Relaxed structures: Fm-3m Au(100) on C2/m CuNbO3(111)

7 cells of Au(100) on 1 of CuNbO3(111), with [01-3] along [1-10]; the film is strained by +2.9% and −3.2% in the plane and +0.5% along its normal. The learned potential PET-MAD placed the film on the substrate, for up to three pairs of terminations. DFT then relaxed up to 6 Å on each side of the interface, with the rest of the substrate held and the rest of the film rigid, and the same atoms of each slab alone.

The interface (42 Au, 20 Cu, 20 Nb and 60 O atoms), relaxed in r2SCAN+rVV10:
142
Lattice="6.34 0 0 0.8934 9.2919 0 0 0 48" pbc="T T F"
O 5.66 4.133 7.071
O 3.829 9.128 7.501
Cu 2.796 1.651 7.563
O 0.477 1.802 7.7
O 2.577 3.535 7.739
Nb 4.269 4.399 8.121
O 4.056 6.224 8.208
Cu 6.034 0.292 8.272
Nb 0.761 3.301 8.745
O 6.207 7.968 8.727
Nb 4.217 8.075 8.9
O 0.87 5.302 9.301
O 5.12 3.512 9.571
O 2.461 7.681 9.708
Cu 4.403 1.8 9.837
Nb 0.821 6.929 10.187
O 3.535 0.218 10.286
O 1.274 2.568 10.308
O 5.134 7.044 10.811
Cu 0.493 1.014 10.887
Cu 4.398 5.527 11.506
O 6.952 8.748 11.486
O 3.581 3.999 12.007
O 1.298 6.307 12.025
Nb 4.955 8.783 12.077
O 3.228 8.268 12.606
Cu 0.52 4.763 12.71
O 4.208 1.215 12.768
O 6.165 3.129 13.273
Nb 4.133 3.055 13.436
Nb 1.489 7.841 13.399
O 5.797 7.767 13.562
O 0.521 0.389 14.067
Cu 5.102 6.132 14.126
O 2.394 2.627 14.229
Nb 0.689 2.106 14.767
O 4.297 4.584 14.777
O 1.962 6.927 14.871
O 4.978 2.16 15.351
Cu 1.174 5.388 15.379
Cu 4.27 0.594 15.985
O 0.466 3.823 16.013
O 4.375 8.347 16.494
O 1.147 1.399 16.587
Nb 4.755 3.876 16.598
O 3.05 3.355 17.135
Cu 1.236 9.142 17.239
O 4.923 5.594 17.297
O 6.881 7.508 17.802
Nb 1.311 2.927 17.928
Nb 4.848 7.434 17.965
O 5.619 2.853 18.091
O 1.236 4.767 18.596
Cu 4.924 1.219 18.655
O 3.109 7.006 18.758
Nb 1.404 6.485 19.296
O 5.012 8.962 19.306
O 1.784 2.014 19.4
Cu 0.996 0.475 19.908
O 5.694 6.538 19.88
Cu 4.985 4.973 20.514
O 1.181 8.201 20.542
O 4.197 3.434 21.023
O 1.862 5.777 21.116
Nb 5.47 8.255 21.126
O 3.765 7.734 21.664
O 4.745 0.68 21.826
Cu 1.057 4.229 21.768
O 0.362 2.595 22.331
Nb 4.67 2.52 22.494
Nb 2.026 7.306 22.457
O 6.334 7.232 22.62
O 1.951 9.146 23.125
Cu 5.639 5.598 23.183
O 2.931 2.093 23.287
Nb 1.206 1.572 23.805
O 4.878 4.045 23.859
O 2.513 6.374 23.911
O 5.547 1.622 24.404
Cu 1.744 4.84 24.451
Cu 4.875 0.018 24.96
O 1.05 3.285 25.12
O 5.016 7.774 25.502
O 1.649 0.796 25.604
Nb 5.346 3.404 25.711
Cu 1.766 8.481 26.093
O 3.684 2.676 26.181
O 5.288 5.064 26.456
O 1.125 6.827 26.624
Nb 1.937 2.251 26.938
Nb 5.342 7.058 27.129
O 6.285 2.405 27.241
O 2.1 4.113 27.764
O 3.514 6.884 27.829
Cu 5.547 0.924 28.086
Nb 1.821 5.88 28.124
O 2.377 1.069 28.207
O 5.711 8.549 28.177
O 6.408 5.965 28.779
Cu 2.908 8.578 28.906
Au 4.866 2.236 30.443
Au 1.142 1.149 30.593
Au 2.37 3.706 30.621
Au 5.936 4.807 30.626
Au 3.386 6.338 30.593
Au 1.005 7.815 30.571
Au 4.736 8.941 30.695
Au 3.071 1.696 32.628
Au 0.428 3.004 32.621
Au 5.412 6.958 32.584
Au 5.665 0.359 32.697
Au 4.197 4.34 32.673
Au 1.579 5.665 32.657
Au 2.818 8.336 32.69
Au 1.193 1.038 34.707
Au 4.93 2.35 34.721
Au 2.344 3.674 34.712
Au 6.084 5.002 34.719
Au 3.512 6.334 34.702
Au 0.922 7.645 34.717
Au 4.675 8.988 34.73
Au 5.651 0.357 36.768
Au 3.062 1.684 36.768
Au 0.472 3.012 36.768
Au 4.223 4.339 36.768
Au 1.633 5.667 36.768
Au 5.384 6.994 36.768
Au 2.794 8.322 36.768
Au 1.185 1.013 38.847
Au 4.936 2.34 38.847
Au 2.346 3.667 38.847
Au 6.097 4.995 38.847
Au 3.507 6.322 38.847
Au 0.918 7.65 38.847
Au 4.668 8.977 38.847
Au 5.651 0.35 40.899
Au 3.061 1.678 40.899
Au 0.472 3.005 40.899
Au 4.222 4.332 40.899
Au 1.633 5.66 40.899
Au 5.383 6.987 40.899
Au 2.794 8.315 40.899

The slab of C2/m CuNbO3(111) alone (20 Cu, 20 Nb and 60 O atoms), relaxed in r2SCAN+rVV10:
100
Lattice="6.34 0 0 0.8934 9.2919 0 0 0 35.84" pbc="T T F"
O 5.66 4.133 7.042
Cu 2.796 1.651 7.534
O 3.829 9.128 7.472
O 0.477 1.802 7.671
O 2.577 3.535 7.71
Nb 4.269 4.399 8.092
Cu 6.034 0.292 8.243
O 4.056 6.224 8.179
Nb 0.761 3.301 8.716
O 6.207 7.968 8.698
Nb 4.217 8.075 8.871
O 0.87 5.302 9.272
O 5.12 3.512 9.542
O 2.461 7.681 9.679
Cu 4.403 1.8 9.808
Nb 0.821 6.929 10.158
O 3.535 0.218 10.257
O 1.274 2.568 10.279
O 5.134 7.044 10.782
Cu 0.493 1.014 10.858
Cu 4.398 5.527 11.477
O 6.952 8.748 11.457
O 3.581 3.999 11.978
O 1.298 6.307 11.996
Nb 4.955 8.783 12.049
O 3.228 8.268 12.577
O 4.208 1.215 12.74
Cu 0.52 4.763 12.681
O 6.165 3.129 13.244
Nb 4.133 3.055 13.407
Nb 1.489 7.841 13.37
O 5.797 7.767 13.533
O 0.521 0.389 14.038
Cu 5.102 6.132 14.097
O 2.394 2.627 14.2
Nb 0.689 2.106 14.738
O 4.297 4.584 14.748
O 1.962 6.927 14.842
O 4.978 2.16 15.322
Cu 1.174 5.388 15.35
Cu 4.27 0.594 15.956
O 0.466 3.823 15.984
O 4.375 8.347 16.465
O 1.147 1.399 16.558
Nb 4.755 3.876 16.569
O 3.05 3.355 17.106
Cu 1.236 9.142 17.21
O 4.923 5.594 17.268
O 6.881 7.508 17.773
Nb 1.311 2.927 17.899
Nb 4.848 7.434 17.936
O 5.619 2.853 18.062
Cu 4.924 1.219 18.626
O 1.236 4.767 18.567
O 3.109 7.006 18.729
Nb 1.404 6.485 19.267
O 5.012 8.962 19.277
O 1.784 2.014 19.371
Cu 0.996 0.475 19.879
O 5.694 6.538 19.851
Cu 4.985 4.973 20.485
O 1.181 8.201 20.513
O 4.197 3.434 20.994
O 1.862 5.777 21.087
Nb 5.47 8.255 21.097
O 3.765 7.734 21.635
Cu 1.057 4.229 21.739
O 4.745 0.68 21.797
O 0.362 2.595 22.302
Nb 2.026 7.306 22.428
Nb 4.67 2.52 22.465
O 6.334 7.232 22.591
O 1.951 9.146 23.096
Cu 5.639 5.598 23.155
O 2.931 2.093 23.258
Nb 1.203 1.575 23.794
O 4.865 4.058 23.842
O 2.571 6.35 23.847
O 5.536 1.606 24.38
Cu 1.742 4.832 24.355
Cu 4.783 0.048 25.014
O 1.021 3.312 25.062
O 1.711 0.842 25.574
O 4.869 7.791 25.566
Nb 5.324 3.424 25.682
Cu 1.74 8.552 26.05
O 3.682 2.68 26.146
O 1.043 6.824 26.272
O 5.276 5.054 26.565
Nb 1.92 2.3 26.963
O 6.267 2.366 27.133
Nb 5.417 7.061 27.12
Cu 5.557 0.732 27.566
O 2.071 4.134 27.655
Nb 1.902 5.972 27.742
O 3.598 6.816 28.128
O 5.637 8.553 28.192
O 2.302 1.205 28.326
Cu 3.364 8.683 28.279
O 6.857 6.248 28.796

The strained slab of Fm-3m Au(100) alone (42 Au atoms), relaxed in r2SCAN+rVV10:
42
Lattice="6.34 0 0 0.8934 9.2919 0 0 0 24" pbc="T T F"
Au 1.201 1.021 6.875
Au 4.951 2.348 6.875
Au 2.363 3.675 6.874
Au 6.111 5.002 6.874
Au 3.524 6.33 6.873
Au 0.934 7.658 6.874
Au 4.684 8.985 6.874
Au 5.664 0.358 8.913
Au 3.075 1.685 8.914
Au 0.486 3.013 8.913
Au 4.236 4.341 8.914
Au 1.646 5.668 8.911
Au 5.397 6.995 8.912
Au 2.808 8.322 8.913
Au 1.198 1.026 10.978
Au 4.948 2.354 10.978
Au 2.358 3.681 10.978
Au 6.109 5.009 10.978
Au 3.519 6.336 10.977
Au 0.93 7.663 10.977
Au 4.681 8.99 10.978
Au 5.661 0.364 13.036
Au 3.072 1.692 13.036
Au 0.482 3.019 13.036
Au 4.232 4.347 13.036
Au 1.643 5.674 13.036
Au 5.394 7.001 13.036
Au 2.804 8.329 13.036
Au 1.195 1.02 15.115
Au 4.946 2.347 15.115
Au 2.356 3.675 15.115
Au 6.107 5.002 15.115
Au 3.517 6.33 15.115
Au 0.928 7.657 15.115
Au 4.678 8.984 15.115
Au 5.66 0.358 17.168
Au 3.071 1.685 17.168
Au 0.481 3.012 17.168
Au 4.232 4.34 17.168
Au 1.642 5.667 17.168
Au 5.393 6.995 17.168
Au 2.803 8.322 17.168

The interface (42 Au, 20 Cu, 20 Nb and 60 O atoms), relaxed in r2SCAN+rVV10:
142
Lattice="6.34 0 0 0.8934 9.2919 0 0 0 48" pbc="T T F"
O 4.559 3.545 7.134
Cu 3.932 1.814 7.355
O 3.234 0.114 7.462
O 4.5 6.445 7.919
O 1.113 2.2 8.191
Cu 0.08 0.676 8.476
Nb 4.584 4.644 8.551
Nb 4.365 8.187 8.756
O 6.407 8.328 8.761
O 2.859 4.432 9.224
O 6.723 5.428 9.19
Nb 1.175 3.442 9.512
O 2.573 7.586 9.493
O 5.49 3.42 9.819
Cu 4.577 1.809 9.961
Nb 0.885 7.074 10.075
O 3.542 0.282 10.251
O 5.135 7.152 10.668
O 1.583 2.577 11.045
Cu 0.633 1.023 11.131
O 6.993 8.726 11.429
Cu 4.411 5.689 11.48
O 1.291 6.315 11.903
O 3.682 4.148 12.045
Nb 4.935 8.79 11.998
O 3.228 8.268 12.553
O 4.208 1.215 12.715
Cu 0.52 4.763 12.656
O 6.165 3.129 13.22
Nb 1.489 7.841 13.346
Nb 4.133 3.055 13.383
O 5.797 7.767 13.509
O 0.521 0.389 14.014
Cu 5.102 6.132 14.072
O 2.394 2.627 14.176
Nb 0.689 2.106 14.714
O 4.297 4.584 14.724
O 1.962 6.927 14.818
O 4.978 2.16 15.298
Cu 1.174 5.388 15.326
Cu 4.27 0.594 15.932
O 0.466 3.823 15.96
O 4.375 8.347 16.44
O 1.147 1.399 16.534
Nb 4.755 3.876 16.544
O 3.05 3.355 17.082
O 4.923 5.594 17.244
Cu 1.236 9.142 17.185
O 6.881 7.508 17.749
Nb 1.311 2.927 17.875
Nb 4.848 7.434 17.912
O 5.619 2.853 18.038
O 1.236 4.767 18.543
Cu 4.924 1.219 18.601
O 3.109 7.006 18.705
Nb 1.404 6.485 19.242
O 1.784 2.014 19.346
O 5.012 8.962 19.253
O 5.694 6.538 19.827
Cu 0.996 0.475 19.855
Cu 4.985 4.973 20.461
O 1.181 8.201 20.489
O 4.197 3.434 20.969
O 1.862 5.777 21.063
Nb 5.47 8.255 21.073
O 3.765 7.734 21.611
Cu 1.057 4.229 21.714
O 4.745 0.68 21.773
O 0.362 2.595 22.278
Nb 4.67 2.52 22.441
Nb 2.026 7.306 22.404
O 6.334 7.232 22.567
Cu 5.639 5.598 23.13
O 1.951 9.146 23.072
O 2.931 2.093 23.234
O 2.499 6.215 23.736
Nb 1.219 1.573 23.765
O 4.88 4.044 23.873
Cu 1.78 4.678 24.31
O 5.505 1.631 24.371
Cu 4.632 0.06 24.722
O 4.541 7.832 24.833
O 1.043 3.21 25.101
O 1.665 0.765 25.519
Nb 5.284 3.26 25.72
Cu 1.532 8.552 25.845
O 0.669 6.928 25.901
O 3.576 2.79 26.257
Nb 5.004 6.932 26.33
O 5.811 4.925 26.57
O 3.327 5.921 26.596
Nb 1.797 2.171 26.974
O 6.092 2.048 27.062
Nb 1.564 5.675 27.147
O 5.132 8.117 27.687
Cu 5.27 0.428 27.774
O 1.647 3.901 27.844
O 2.168 0.908 28.185
Cu 2.149 8.575 28.503
O 1.47 6.788 28.568
Au 6.239 0.481 30.408
Au 3.823 1.858 30.478
Au 5.039 4.432 30.507
Au 1.216 3.124 30.56
Au 6.034 7.099 30.592
Au 2.553 5.729 30.654
Au 3.591 8.449 30.653
Au 1.898 1.136 32.535
Au 5.696 2.478 32.585
Au 3.112 3.752 32.592
Au 0.539 5.144 32.578
Au 1.642 7.799 32.571
Au 5.437 9.155 32.633
Au 4.286 6.454 32.681
Au 0.07 0.504 34.666
Au 3.802 1.825 34.652
Au 1.227 3.153 34.654
Au 4.986 4.463 34.662
Au 2.388 5.805 34.663
Au 6.151 7.125 34.677
Au 3.528 8.475 34.662
Au 1.939 1.161 36.713
Au 5.689 2.489 36.713
Au 3.1 3.816 36.713
Au 0.51 5.144 36.713
Au 4.261 6.471 36.713
Au 1.671 7.798 36.713
Au 5.422 9.126 36.713
Au 0.062 0.49 38.792
Au 3.813 1.817 38.792
Au 1.223 3.144 38.792
Au 4.974 4.472 38.792
Au 2.384 5.799 38.792
Au 6.135 7.127 38.792
Au 3.545 8.454 38.792
Au 1.938 1.155 40.845
Au 5.689 2.482 40.845
Au 3.099 3.809 40.845
Au 0.51 5.137 40.845
Au 4.26 6.464 40.845
Au 1.671 7.792 40.845
Au 5.421 9.119 40.845

The slab of C2/m CuNbO3(111) alone (20 Cu, 20 Nb and 60 O atoms), relaxed in r2SCAN+rVV10:
100
Lattice="6.34 0 0 0.8934 9.2919 0 0 0 34.56" pbc="T T F"
O 4.559 3.545 6.522
Cu 3.932 1.814 6.744
O 3.234 0.114 6.851
O 4.5 6.445 7.307
O 1.113 2.2 7.58
Cu 0.08 0.676 7.865
Nb 4.584 4.644 7.94
Nb 4.365 8.187 8.144
O 6.407 8.328 8.149
O 2.859 4.432 8.612
O 6.723 5.428 8.578
Nb 1.175 3.442 8.901
O 2.573 7.586 8.881
O 5.49 3.42 9.207
Cu 4.577 1.809 9.349
Nb 0.885 7.074 9.463
O 3.542 0.282 9.639
O 5.135 7.152 10.056
O 1.583 2.577 10.434
Cu 0.633 1.023 10.52
O 6.993 8.726 10.818
Cu 4.411 5.689 10.868
O 1.291 6.315 11.291
O 3.682 4.148 11.433
Nb 4.935 8.79 11.387
O 3.228 8.268 11.941
Cu 0.52 4.763 12.045
O 4.208 1.215 12.104
O 6.165 3.129 12.608
Nb 1.489 7.841 12.735
Nb 4.133 3.055 12.771
O 5.797 7.767 12.898
O 0.521 0.389 13.402
Cu 5.102 6.132 13.461
O 2.394 2.627 13.564
Nb 0.689 2.106 14.102
O 4.297 4.584 14.112
O 1.962 6.927 14.206
O 4.978 2.16 14.686
Cu 1.174 5.388 14.714
Cu 4.27 0.594 15.32
O 0.466 3.823 15.348
O 4.375 8.347 15.829
O 1.147 1.399 15.922
Nb 4.755 3.876 15.933
O 3.05 3.355 16.47
O 4.923 5.594 16.633
Cu 1.236 9.142 16.574
O 6.881 7.508 17.137
Nb 1.311 2.927 17.264
Nb 4.848 7.434 17.3
O 5.619 2.853 17.426
O 1.236 4.767 17.931
Cu 4.924 1.219 17.99
O 3.109 7.006 18.093
Nb 1.404 6.485 18.631
O 5.012 8.962 18.641
O 1.784 2.014 18.735
Cu 0.996 0.475 19.243
O 5.694 6.538 19.215
Cu 4.985 4.973 19.849
O 1.181 8.201 19.877
O 4.197 3.434 20.358
O 1.862 5.777 20.451
Nb 5.47 8.255 20.462
O 3.765 7.734 20.999
Cu 1.057 4.229 21.103
O 4.745 0.68 21.161
O 0.362 2.595 21.666
Nb 4.67 2.52 21.829
Nb 2.026 7.306 21.792
O 6.334 7.232 21.955
Cu 5.639 5.598 22.519
O 1.951 9.146 22.46
O 2.931 2.093 22.622
O 2.475 6.213 23.129
Nb 1.219 1.572 23.175
O 4.867 4.048 23.266
O 5.499 1.626 23.742
Cu 1.749 4.682 23.717
Cu 4.649 0.031 24.087
O 4.568 7.778 24.148
O 1.024 3.206 24.508
O 1.701 0.77 24.921
Nb 5.262 3.278 25.099
Cu 1.584 8.524 25.218
O 0.688 6.903 25.328
O 3.57 2.774 25.678
Nb 5.007 6.915 25.675
O 5.776 4.918 25.976
O 3.322 5.928 25.985
O 6.072 2.022 26.409
Nb 1.775 2.177 26.411
Nb 1.586 5.716 26.631
Cu 5.216 0.354 26.688
O 5.081 8.129 27.019
O 1.635 3.908 27.249
O 2.002 0.942 27.687
Cu 2.195 8.543 27.818
O 1.567 6.824 28.039
